La4H3FCl8 (Imm2)

La4H3FCl8 was built from LaHCl2 (P63/mmc; itself a constructed crystal) by replacing 25% of the H by F in an ordered pattern.

The geometry is from HSE06+D3 (VASP, 520 eV cutoff) under symmetry constraints. Single-point runs followed with the hybrid DD-r2SCANH+SOC (our DFT code). Values from r2SCAN+D3(BJ) (our DFT code) follow a separate relaxation.

Computing times, on virtual CPUs of a shared AMD EPYC server
Method | k-points | One run
HSE06+D3 (VASP) | 3×3×3 | not given
r2SCAN+D3(BJ) (our DFT code) | 7×7×7 | 3.4 min on 2 CPUs
r2SCAN (our DFT code) | 7×7×7 | 4.4 min on 1 CPU
DD-r2SCANH+SOC (our DFT code) | 4×4×4 | 12 min on 16 CPUs
One run is the wall time to compute the 16-atom cell from scratch, at fixed geometry with those k-points, plus any analysis of its bands, orbitals and charges, which differs between methods. One run of DD-r2SCANH+SOC (our DFT code) leaves out the run for its permittivity. Semilocal runs correct the energies, forces and stresses of HSE06+D3 (VASP) for a coarse k-mesh, and a single run's time leaves them out.

HSE06+D3 (VASP): In tests on layered crystals, this functional mostly had a layer's own lattice within 1%, but put the layers 2 to 3% too far apart. DD-r2SCANH is a dielectric-dependent global hybrid on r2SCAN, whose share of exact exchange is 1/ε∞. By the cell's electronic permittivity in r2SCAN, 1/ε∞ is 29.4%. The HSE06+D3 k-mesh is coarse, which can put its gap about 0.1 eV off.

{"space_group": "Imm2 (No. 44)", "abc_angstrom": [4.063, 26.29, 7.059], "angles": [90, 90, 90], "sites": [["F", "2b", 0.5, 0, 0.1623], ["H", "2a", 0, 0, 0.6688], ["H", "4d", 0, 0.2497, 0.3341], ["Cl", "4d", 0, 0.3166, 0.6663], ["Cl", "4d", 0, 0.1835, 0.6686], ["Cl", "4d", 0, 0.0678, 0.3417], ["Cl", "4d", 0, 0.4325, 0.3249], ["La", "2b", 0, 0.5, 0.0024], ["La", "2a", 0, 0, 0.9938], ["La", "4d", 0, 0.2503, 0.0008]]}

At 0 K, rVV10 in our DFT code finds no imaginary vibration at the zone centre.

Property | Method and value
Band gap (eV) | HSE06+D3 gives 5.57, r2SCAN+D3(BJ) gives 4.48, DD-r2SCANH+SOC gives 6.92
Formation energy (eV/atom) | r2SCAN+D3(BJ) gives −2.470
Volume per atom (Å³) | HSE06+D3 gives 23.56, r2SCAN+D3(BJ) gives 23.14